Relaxed structures: Fm-3m CdF2(111) on Pbam Ca2SnO4(010)

3 cells of CdF2(111) on 2 of Ca2SnO4(010), with [11-2] along [001]; the film is strained by +0.8% and −0.8% in the plane and +0.2% along its normal. The learned potential PET-MAD placed the film on the substrate, for up to three pairs of terminations. DFT then relaxed up to 6 Å on each side of the interface, with the rest of the substrate held and the rest of the film rigid, and the same atoms of each slab alone.

The interface (16 Ca, 18 Cd, 36 F, 32 O and 8 Sn atoms), relaxed in r2SCAN+rVV10:
110
Lattice="-6.5358 0 0 -3.2679 -5.7479 0 0 0 50.4" pbc="T T F"
O -6.536 -4.664 6.837
O -3.268 -4.664 6.837
Sn -4.903 -0.036 7.448
Sn -1.635 -0.036 7.448
O -6.536 -1.327 7.815
O -3.268 -1.327 7.815
Ca -6.536 -3.281 9.018
Ca -3.268 -3.281 9.018
O -8.171 -4.953 9.273
O -4.904 -4.953 9.273
O -4.904 -2.093 10.284
O -1.636 -2.093 10.284
Ca -6.537 -0.406 10.47
Ca -3.269 -0.406 10.47
O -6.536 -4.179 11.716
O -3.268 -4.179 11.716
Sn -4.902 -2.874 12.158
Sn -1.634 -2.874 12.158
O -6.536 -1.569 12.633
O -3.268 -1.569 12.633
Ca -6.536 -5.345 13.917
Ca -3.268 -5.345 13.917
O -8.17 -3.66 14.028
O -4.902 -3.66 14.028
O -4.902 -0.786 15.128
O -1.634 -0.786 15.128
Ca -6.536 -2.471 15.239
Ca -3.268 -2.471 15.239
O -6.536 -4.443 16.523
O -3.268 -4.443 16.523
Sn -4.902 0 16.998
Sn -1.634 0 16.998
O -6.536 -1.305 17.473
O -3.268 -1.305 17.473
Ca -6.536 -3.277 18.757
Ca -3.268 -3.277 18.757
O -8.17 -4.962 18.869
O -4.902 -4.962 18.869
O -4.898 -2.077 19.959
O -1.636 -2.07 19.959
Ca -6.533 -0.398 20.083
Ca -3.269 -0.395 20.088
O -6.539 -4.161 21.302
O -3.262 -4.168 21.312
Sn -8.17 -2.904 21.792
Sn -4.898 -2.91 21.797
O -6.526 -1.576 22.332
O -3.274 -1.585 22.353
O -8.156 -3.713 23.643
O -4.91 -3.71 23.646
Ca -3.26 -5.348 23.738
Ca -6.544 -5.375 23.767
Ca -6.563 -2.354 24.633
Ca -3.243 -2.423 24.74
O -1.631 -0.741 24.886
O -4.904 -0.962 25.143
F -3.16 -4.403 25.88
F -6.465 -3.977 26.12
Cd -5.002 -5.632 26.929
F -2.824 -1.945 26.976
Cd -4.969 -1.647 27.292
Cd -8.286 -3.768 27.459
F -7.056 -1.747 27.892
F -7.218 -5.553 28.116
F -4.293 -3.823 28.093
F -8.349 -3.669 29.641
F -5.029 -1.777 29.621
F -1.771 -0.002 29.628
Cd -7.18 -5.672 30.419
Cd -4.008 -3.761 30.369
Cd -7.213 -1.786 30.383
F -6.155 -3.725 31.142
F -9.38 -5.623 31.161
F -2.886 -1.854 31.192
F -7.213 -5.65 32.708
F -3.945 -3.734 32.708
F -7.213 -1.818 32.708
Cd -9.395 -5.65 33.486
Cd -6.127 -3.734 33.486
Cd -2.859 -1.818 33.486
F -5.041 -5.65 34.265
F -8.309 -3.734 34.265
F -5.041 -1.818 34.265
F -9.391 -5.65 35.818
F -6.123 -3.734 35.818
F -2.855 -1.818 35.818
Cd -5.038 -5.65 36.597
Cd -8.306 -3.734 36.597
Cd -5.038 -1.818 36.597
F -7.22 -5.65 37.376
F -3.952 -3.734 37.376
F -7.22 -1.818 37.376
F -5.024 -5.651 38.913
F -8.292 -3.735 38.913
F -5.024 -1.819 38.913
Cd -7.203 -5.651 39.696
Cd -3.935 -3.735 39.696
Cd -7.203 -1.819 39.696
F -9.382 -5.649 40.459
F -6.114 -3.733 40.459
F -2.847 -1.817 40.459
F -7.187 -5.651 42.002
F -3.919 -3.735 42.002
F -7.187 -1.819 42.002
Cd -9.364 -5.651 42.798
Cd -6.096 -3.735 42.798
Cd -2.828 -1.819 42.798
F -5 -5.65 43.576
F -8.268 -3.734 43.576
F -5 -1.818 43.576

The strained slab of Fm-3m CdF2(111) alone (18 Cd and 36 F atoms), relaxed in r2SCAN+rVV10:
54
Lattice="-6.5358 0 0 -3.2679 -5.7479 0 0 0 30.24" pbc="T T F"
F -9.419 -5.657 6.6
F -6.149 -3.741 6.597
F -2.883 -1.825 6.598
Cd -5.055 -5.657 7.38
Cd -8.321 -3.741 7.377
Cd -5.054 -1.826 7.378
F -7.236 -5.657 8.15
F -3.965 -3.741 8.15
F -7.234 -1.826 8.15
F -5.038 -5.656 9.7
F -8.305 -3.742 9.699
F -5.037 -1.826 9.699
Cd -7.218 -5.658 10.472
Cd -3.95 -3.741 10.472
Cd -7.218 -1.824 10.472
F -9.397 -5.656 11.244
F -6.131 -3.74 11.244
F -2.863 -1.826 11.244
F -7.203 -5.656 12.788
F -3.935 -3.74 12.788
F -7.203 -1.824 12.788
Cd -9.385 -5.657 13.567
Cd -6.117 -3.741 13.567
Cd -2.85 -1.825 13.567
F -5.031 -5.657 14.346
F -8.299 -3.741 14.346
F -5.031 -1.825 14.346
F -9.382 -5.656 15.899
F -6.113 -3.74 15.899
F -2.846 -1.824 15.899
Cd -5.028 -5.657 16.677
Cd -8.296 -3.741 16.677
Cd -5.028 -1.825 16.677
F -7.21 -5.657 17.456
F -3.942 -3.741 17.456
F -7.21 -1.825 17.456
F -5.014 -5.657 18.993
F -8.282 -3.742 18.993
F -5.014 -1.826 18.993
Cd -7.193 -5.658 19.776
Cd -3.925 -3.742 19.776
Cd -7.193 -1.826 19.776
F -9.373 -5.656 20.54
F -6.105 -3.74 20.54
F -2.837 -1.824 20.54
F -7.178 -5.658 22.083
F -3.91 -3.742 22.083
F -7.178 -1.826 22.083
Cd -9.354 -5.658 22.878
Cd -6.086 -3.742 22.878
Cd -2.819 -1.826 22.878
F -4.991 -5.657 23.656
F -8.259 -3.741 23.656
F -4.991 -1.825 23.656

The interface (16 Ca, 18 Cd, 36 F, 32 O and 8 Sn atoms), relaxed in r2SCAN+rVV10:
110
Lattice="-6.5358 0 0 -3.2679 -5.7479 0 0 0 50.4" pbc="T T F"
O -8.17 -5.042 6.914
O -4.902 -5.042 6.914
Ca -6.535 -3.573 6.917
Ca -3.267 -3.573 6.917
O -4.902 -2.159 7.893
O -1.634 -2.159 7.893
Ca -6.535 -0.454 8.042
Ca -3.267 -0.454 8.042
O -6.537 -4.192 9.362
O -3.269 -4.192 9.362
Sn -8.17 -2.888 9.798
Sn -4.902 -2.888 9.798
O -6.536 -1.583 10.272
O -3.268 -1.583 10.272
Ca -6.536 -5.345 11.555
Ca -3.268 -5.345 11.555
O -8.17 -3.66 11.667
O -4.902 -3.66 11.667
O -4.902 -0.786 12.766
O -1.634 -0.786 12.766
Ca -6.536 -2.471 12.878
Ca -3.268 -2.471 12.878
O -6.536 -4.443 14.161
O -3.268 -4.443 14.161
Sn -4.902 0 14.636
Sn -1.634 0 14.636
O -6.536 -1.305 15.112
O -3.268 -1.305 15.112
Ca -6.536 -3.277 16.395
Ca -3.268 -3.277 16.395
O -8.17 -4.962 16.507
O -4.902 -4.962 16.507
O -4.902 -2.088 17.606
O -1.634 -2.088 17.606
Ca -6.536 -0.403 17.718
Ca -3.268 -0.403 17.718
O -6.536 -4.179 19.002
O -3.268 -4.179 19.002
Sn -4.902 -2.874 19.477
Sn -1.634 -2.874 19.477
O -6.537 -1.571 19.943
O -3.267 -1.568 19.938
Ca -6.532 -5.341 21.214
Ca -3.273 -5.35 21.202
O -8.18 -3.663 21.344
O -4.893 -3.659 21.338
O -4.901 -0.812 22.425
O -1.643 -0.839 22.442
Ca -6.532 -2.47 22.579
Ca -3.277 -2.484 22.59
O -6.507 -4.465 23.637
O -3.289 -4.477 23.724
Sn -4.915 -5.666 24.235
Sn -8.165 -5.624 24.206
O -6.527 -1.143 24.848
O -3.303 -0.999 24.952
F -8.05 -4.413 25.926
F -4.857 -5.021 26.196
Cd -6.665 -2.149 26.819
F -4.542 -2.311 27.046
Cd -3.508 -0.325 27.199
Cd -3.221 -3.959 27.279
F -2.083 -2.039 27.768
F -5.831 -0.212 27.904
F -6.446 -4.032 28.029
F -3.579 -3.961 29.453
F -3.545 -0.369 29.474
F -6.805 -2.061 29.676
Cd -5.77 -4.008 30.244
Cd -2.412 -2.119 30.311
Cd -5.725 -0.233 30.282
F -7.94 -4.101 31.023
F -1.397 -0.112 31.043
F -4.597 -2.15 31.09
F -5.715 -4.036 32.598
F -2.447 -2.12 32.598
F -5.715 -0.204 32.598
Cd -7.898 -4.037 33.377
Cd -4.63 -2.12 33.377
Cd -1.362 -0.204 33.377
F -3.543 -4.037 34.156
F -6.811 -2.12 34.156
F -3.543 -0.204 34.156
F -7.894 -4.036 35.709
F -4.626 -2.12 35.709
F -1.358 -0.204 35.709
Cd -3.54 -4.037 36.487
Cd -6.808 -2.12 36.487
Cd -3.54 -0.204 36.487
F -5.722 -4.037 37.267
F -2.454 -2.12 37.267
F -5.722 -0.204 37.267
F -3.526 -4.037 38.803
F -6.794 -2.121 38.803
F -3.526 -0.205 38.803
Cd -5.705 -4.037 39.587
Cd -2.438 -2.121 39.587
Cd -5.705 -0.205 39.587
F -7.885 -4.035 40.35
F -4.617 -2.119 40.35
F -1.349 -0.204 40.35
F -5.69 -4.037 41.893
F -2.422 -2.122 41.893
F -5.69 -0.205 41.893
Cd -7.866 -4.037 42.688
Cd -4.599 -2.121 42.688
Cd -1.331 -0.205 42.688
F -3.503 -4.036 43.467
F -6.771 -2.12 43.467
F -3.503 -0.204 43.467

The interface (16 Ca, 18 Cd, 36 F, 32 O and 8 Sn atoms), relaxed in r2SCAN+rVV10:
110
Lattice="-6.5358 0 0 -3.2679 -5.7479 0 0 0 50.4" pbc="T T F"
O -4.905 -1.869 6.645
O -1.637 -1.869 6.645
Ca -6.538 -0.511 6.881
Ca -3.27 -0.511 6.881
O -6.536 -4.233 7.95
O -3.268 -4.233 7.95
Sn -8.17 -2.897 8.38
Sn -4.902 -2.897 8.38
O -6.537 -1.609 8.961
O -3.268 -1.609 8.961
Ca -6.535 -5.338 10.202
Ca -3.267 -5.338 10.202
O -8.17 -3.673 10.262
O -4.902 -3.673 10.262
O -4.903 -0.788 11.379
O -1.635 -0.788 11.379
Ca -6.536 -2.471 11.475
Ca -3.268 -2.471 11.475
O -6.536 -4.443 12.759
O -3.268 -4.443 12.759
Sn -4.902 0 13.234
Sn -1.634 0 13.234
O -6.536 -1.305 13.709
O -3.268 -1.305 13.709
Ca -6.536 -3.277 14.993
Ca -3.268 -3.277 14.993
O -8.17 -4.962 15.105
O -4.902 -4.962 15.105
O -4.902 -2.088 16.204
O -1.634 -2.088 16.204
Ca -6.536 -0.403 16.316
Ca -3.268 -0.403 16.316
O -6.536 -4.179 17.599
O -3.268 -4.179 17.599
Sn -4.902 -2.874 18.074
Sn -1.634 -2.874 18.074
O -6.536 -1.569 18.55
O -3.268 -1.569 18.55
Ca -6.541 -5.335 19.847
Ca -3.264 -5.34 19.853
O -8.169 -3.653 19.932
O -4.903 -3.657 19.94
Ca -6.546 -2.456 21.118
Ca -3.26 -2.451 21.094
O -4.898 -0.805 21.051
O -1.641 -0.759 21.058
O -6.586 -4.464 22.401
O -3.215 -4.475 22.37
Sn -4.904 -5.727 22.943
Sn -4.903 -0.05 22.945
O -6.562 -1.341 23.33
O -3.252 -1.325 23.356
Ca -3.228 -3.328 24.415
Ca -6.57 -3.321 24.51
O -4.886 -4.653 24.645
O -8.169 -4.884 24.797
F -6.157 -1.987 26.3
F -2.937 -3.07 26.574
Cd -8.258 -5.577 26.894
F -6.047 -5.512 26.975
Cd -5 -3.612 27.542
Cd -1.646 -1.547 27.549
F -3.631 -5.453 28.022
F -7.28 -3.508 28.187
F -4.242 -1.576 28.233
F -1.775 -1.512 29.746
F -4.999 -3.626 29.764
F -8.297 -5.399 29.919
Cd -7.216 -3.545 30.533
Cd -3.965 -1.555 30.531
Cd -3.882 -5.43 30.578
F -2.863 -3.429 31.312
F -6.136 -1.662 31.297
F -6.079 -5.435 31.351
F -3.917 -5.423 32.865
F -7.184 -3.507 32.865
F -3.917 -1.591 32.865
Cd -6.099 -5.423 33.644
Cd -2.831 -3.507 33.644
Cd -6.099 -1.591 33.644
F -8.281 -5.423 34.423
F -5.013 -3.507 34.423
F -1.745 -1.591 34.423
F -6.095 -5.423 35.976
F -2.827 -3.507 35.976
F -6.095 -1.591 35.976
Cd -8.278 -5.423 36.754
Cd -5.01 -3.507 36.754
Cd -1.742 -1.591 36.754
F -3.924 -5.423 37.534
F -7.192 -3.507 37.534
F -3.924 -1.591 37.534
F -8.264 -5.424 39.071
F -4.996 -3.508 39.071
F -1.728 -1.592 39.071
Cd -3.907 -5.424 39.854
Cd -7.175 -3.508 39.854
Cd -3.907 -1.592 39.854
F -6.086 -5.423 40.617
F -2.818 -3.506 40.617
F -6.086 -1.591 40.617
F -3.891 -5.425 42.16
F -7.159 -3.509 42.16
F -3.891 -1.593 42.16
Cd -6.068 -5.424 42.956
Cd -2.8 -3.508 42.956
Cd -6.068 -1.592 42.956
F -8.24 -5.423 43.734
F -4.972 -3.507 43.734
F -1.704 -1.591 43.734
